Relaxed structures: Fm-3m LaTe(100) on Fddd BaAu2P4(001)

7 cells of LaTe(100) on 5 of BaAu2P4(001), with [001] along [100]; the film is strained by +0.8% and −1.8% in the plane and +0.4% along its normal. The learned potential PET-MAD placed the film on the substrate, for up to three pairs of terminations. DFT then relaxed up to 6 Å on each side of the interface, with the rest of the substrate held and the rest of the film rigid, and the same atoms of each slab alone.

The interface (50 Au, 25 Ba, 28 La, 100 P and 28 Te atoms), relaxed in r2SCAN+rVV10:
231
Lattice="-3.8524 5.2573 0 -19.8629 -10.5146 0 0 0 51.84" pbc="T T F"
Au -23.702 -5.269 6.582
Au -18.188 -5.269 6.582
Au -12.675 -5.269 6.582
Au -11.014 -0.011 6.582
Au -5.5 -0.011 6.582
P -19.99 -8.211 6.787
P -18.032 -7.589 6.765
P -18.329 -2.954 6.787
P -12.816 -2.954 6.787
P -7.302 -2.954 6.787
P -16.371 -2.332 6.765
P -10.857 -2.332 6.765
P -5.344 -2.332 6.765
P -5.641 2.303 6.787
P -3.683 2.925 6.765
Ba -20.946 -5.261 8.377
Ba -15.432 -5.261 8.377
Ba -13.771 -0.003 8.377
Ba -8.258 -0.003 8.377
Ba -2.744 -0.003 8.377
P -19.625 -8.806 10.13
P -18.434 -6.963 10.13
P -17.963 -3.549 10.13
P -12.45 -3.549 10.13
P -6.936 -3.549 10.13
P -16.773 -1.706 10.13
P -11.26 -1.706 10.13
P -5.746 -1.706 10.13
P -5.275 1.708 10.13
P -4.085 3.551 10.13
Au -21.786 -7.886 10.28
Au -16.272 -7.886 10.28
Au -14.611 -2.628 10.28
Au -9.098 -2.628 10.28
Au -7.436 2.629 10.28
Au -20.959 -5.257 11.986
Au -15.445 -5.257 11.986
Au -9.931 -5.257 11.986
Au -8.27 0 11.986
Au -2.757 0 11.986
P -19.272 -9.591 12.167
P -18.793 -6.181 12.167
P -13.279 -6.181 12.167
P -17.611 -4.333 12.167
P -12.097 -4.333 12.167
P -11.618 -0.924 12.167
P -6.104 -0.924 12.167
P -10.436 0.924 12.167
P -4.923 0.924 12.167
P -4.443 4.333 12.167
Ba -16.276 -7.886 13.878
Ba -14.614 -2.629 13.878
Ba -9.101 -2.629 13.878
Ba -7.44 2.629 13.878
Ba -1.926 2.629 13.878
P -19.261 -5.542 15.589
P -13.747 -5.542 15.589
P -22.656 -4.972 15.589
P -17.142 -4.972 15.589
P -11.629 -4.972 15.589
P -12.086 -0.285 15.589
P -6.573 -0.285 15.589
P -1.059 -0.285 15.589
P -9.968 0.285 15.589
P -4.454 0.285 15.589
Au -19.032 -7.886 15.77
Au -17.371 -2.629 15.77
Au -11.858 -2.629 15.77
Au -6.344 -2.629 15.77
Au -4.683 2.629 15.77
Au -16.276 -7.886 17.452
Au -14.614 -2.629 17.452
Au -9.101 -2.629 17.452
Au -7.44 2.629 17.452
Au -1.926 2.629 17.452
P -22.018 -5.542 17.632
P -16.504 -5.542 17.632
P -10.991 -5.542 17.632
P -19.899 -4.972 17.632
P -14.386 -4.972 17.632
P -9.329 -0.285 17.632
P -3.816 -0.285 17.632
P -12.725 0.285 17.632
P -7.211 0.285 17.632
P -1.698 0.285 17.632
Ba -19.032 -7.886 19.344
Ba -17.371 -2.629 19.344
Ba -11.858 -2.629 19.344
Ba -6.344 -2.629 19.344
Ba -4.683 2.629 19.344
P -21.549 -6.181 21.055
P -16.036 -6.181 21.055
P -20.367 -4.333 21.055
P -14.854 -4.333 21.055
P -9.34 -4.333 21.055
P -14.375 -0.924 21.055
P -8.861 -0.924 21.055
P -3.348 -0.924 21.055
P -7.679 0.924 21.055
P -2.166 0.924 21.055
Au -18.202 -5.257 21.236
Au -12.688 -5.257 21.236
Au -11.027 0 21.236
Au -5.513 0 21.236
Au 0 0 21.236
Au -19.032 -7.886 22.917
Au -17.371 -2.629 22.917
Au -11.858 -2.629 22.917
Au -6.344 -2.629 22.917
Au -4.683 2.629 22.917
P -16.866 -8.81 23.098
P -21.198 -6.962 23.098
P -15.684 -6.962 23.098
P -15.205 -3.553 23.098
P -9.692 -3.553 23.098
P -14.023 -1.705 23.098
P -8.51 -1.705 23.098
P -8.031 1.705 23.098
P -2.517 1.705 23.098
P -6.849 3.553 23.098
Ba -18.202 -5.257 24.809
Ba -12.688 -5.257 24.809
Ba -11.027 0 24.809
Ba -5.513 0 24.809
Ba 0 0 24.809
P -17.335 -8.171 26.52
P -20.73 -7.601 26.52
P -15.216 -7.601 26.52
P -15.674 -2.914 26.52
P -10.16 -2.914 26.52
P -13.555 -2.344 26.52
P -8.042 -2.344 26.52
P -8.499 2.344 26.52
P -2.985 2.344 26.52
P -6.381 2.914 26.52
Au -20.959 -5.257 26.701
Au -15.445 -5.257 26.701
Au -9.931 -5.257 26.701
Au -8.27 0 26.701
Au -2.757 0 26.701
Au -11.025 0.01 28.349
Au -12.617 -5.264 28.398
Au -5.545 0.021 28.358
Au -0.006 0.008 28.403
Au -18.19 -5.26 28.466
P -20.091 -8.164 28.58
P -17.959 -7.62 28.597
P -18.424 -2.904 28.587
P -12.921 -2.909 28.563
P -7.413 -2.9 28.567
P -16.29 -2.361 28.581
P -10.803 -2.328 28.562
P -5.295 -2.316 28.555
P -5.746 2.362 28.571
P -3.614 2.916 28.558
Ba -2.854 -0.049 30.208
Ba -8.308 0.108 30.235
Ba -15.264 -5.17 30.295
Ba -9.792 -5.019 30.311
Ba -21.038 -5.468 30.361
P -4.417 3.458 31.724
P -12.19 -3.386 31.904
P -6.117 -1.403 31.908
P -10.527 1.696 31.905
Au -14.385 -2.558 32.046
Au -16.413 -7.831 32.071
P -12.639 -6.658 32.175
Au -2.303 2.599 32.211
P -20.095 -9.092 32.365
P -18.69 -7.38 32.528
Au -8.831 -2.741 32.481
P -10.952 -1.664 32.478
P -5.751 1.908 32.468
Au -7.807 3.085 32.477
P -17.975 -2.998 32.564
La -5.174 4.098 34.35
La -5.957 -0.187 34.527
La -10.623 0.478 34.503
La -11.336 -3.709 34.56
La -16.047 -2.881 34.662
La -20.382 -7.428 34.796
La -16.233 -7.79 35.041
Te -13.331 -1.123 35.399
Te -3.284 1.428 35.406
Te -13.992 -5.5 35.462
Te -18.17 -5.171 35.535
Te -22.36 -4.782 35.497
Te -8.551 -2.036 35.508
Te -8.005 2.347 35.5
Te -16.258 -7.771 38.533
Te -20.664 -7.136 38.538
Te -11.216 -3.894 38.538
Te -15.718 -3.135 38.535
Te -10.539 0.531 38.547
La -18.749 -9.767 38.635
La -13.781 -5.761 38.619
La -8.598 -2.09 38.645
La -13.149 -1.269 38.599
Te -6.012 -0.249 38.55
La -3.404 1.554 38.599
La -7.949 2.373 38.633
Te -5.333 4.181 38.561
La -18.184 -5.141 38.668
Te -18.833 -9.63 41.791
Te -13.708 -5.875 41.791
Te -18.197 -5.124 41.791
Te -8.584 -2.12 41.791
Te -13.072 -1.369 41.791
Te -3.459 1.635 41.791
Te -7.947 2.386 41.791
La -16.272 -7.752 41.95
La -20.761 -7.001 41.95
La -11.148 -3.997 41.95
La -15.636 -3.246 41.95
La -6.023 -0.242 41.95
La -10.511 0.509 41.95
La -5.387 4.264 41.95
La -18.825 -9.63 44.872
La -13.7 -5.875 44.872
La -18.189 -5.124 44.872
La -8.576 -2.12 44.872
La -13.064 -1.368 44.872
La -3.451 1.636 44.872
La -7.939 2.387 44.872
Te -16.263 -7.755 45.294
Te -20.752 -7.003 45.294
Te -11.138 -3.999 45.294
Te -15.627 -3.248 45.294
Te -6.014 -0.244 45.294
Te -10.502 0.507 45.294
Te -5.377 4.262 45.294

The strained slab of Fm-3m LaTe(100) alone (28 La and 28 Te atoms), relaxed in r2SCAN+rVV10:
56
Lattice="-3.8524 5.2573 0 -19.8629 -10.5146 0 0 0 24" pbc="T T F"
Te -18.828 -9.634 6.953
Te -13.703 -5.879 6.953
Te -18.192 -5.128 6.953
Te -8.578 -2.124 6.953
Te -13.067 -1.373 6.953
Te -3.453 1.632 6.953
Te -7.942 2.383 6.953
La -16.265 -7.754 7.404
La -20.754 -7.003 7.404
La -11.14 -3.999 7.404
La -15.629 -3.248 7.404
La -6.016 -0.244 7.404
La -10.504 0.507 7.404
La -5.379 4.262 7.404
La -18.834 -9.632 10.274
La -13.709 -5.877 10.274
La -18.198 -5.126 10.274
La -8.584 -2.121 10.274
La -13.073 -1.371 10.274
La -3.459 1.634 10.274
La -7.948 2.385 10.274
Te -16.27 -7.755 10.511
Te -20.758 -7.004 10.511
Te -11.145 -4 10.511
Te -15.634 -3.249 10.511
Te -6.02 -0.244 10.511
Te -10.509 0.507 10.511
Te -5.384 4.262 10.511
Te -18.829 -9.626 13.544
Te -13.704 -5.871 13.544
Te -18.193 -5.12 13.544
Te -8.58 -2.116 13.544
Te -13.068 -1.365 13.544
Te -3.455 1.639 13.544
Te -7.943 2.39 13.544
La -16.268 -7.748 13.703
La -20.757 -6.997 13.703
La -11.144 -3.993 13.703
La -15.632 -3.242 13.703
La -6.019 -0.238 13.703
La -10.507 0.513 13.703
La -5.383 4.269 13.703
La -18.821 -9.626 16.625
La -13.697 -5.871 16.625
La -18.185 -5.12 16.625
La -8.572 -2.115 16.625
La -13.06 -1.364 16.625
La -3.447 1.64 16.625
La -7.936 2.391 16.625
Te -16.259 -7.75 17.047
Te -20.748 -6.999 17.047
Te -11.134 -3.995 17.047
Te -15.623 -3.244 17.047
Te -6.01 -0.24 17.047
Te -10.498 0.511 17.047
Te -5.373 4.266 17.047
